Relaxed structures: bilayer FePS3

The layers stand free in vacuum.

One layer alone (2 Fe, 2 P and 6 S atoms), relaxed in r2SCAN+rVV10:
10
Lattice="5.8988 0 0 -2.9494 5.1306 0 0 0 25.92" pbc="T T F"
S 0.008 0 14.602
S 2.972 1.709 14.592
S 0.023 3.421 14.592
P 1.978 0 15.082
Fe -1.002 1.764 16.174
Fe 1.947 3.366 16.174
P 2.017 0 17.264
S 4.002 0 17.716
S 1.038 1.709 17.774
S -1.912 3.422 17.774
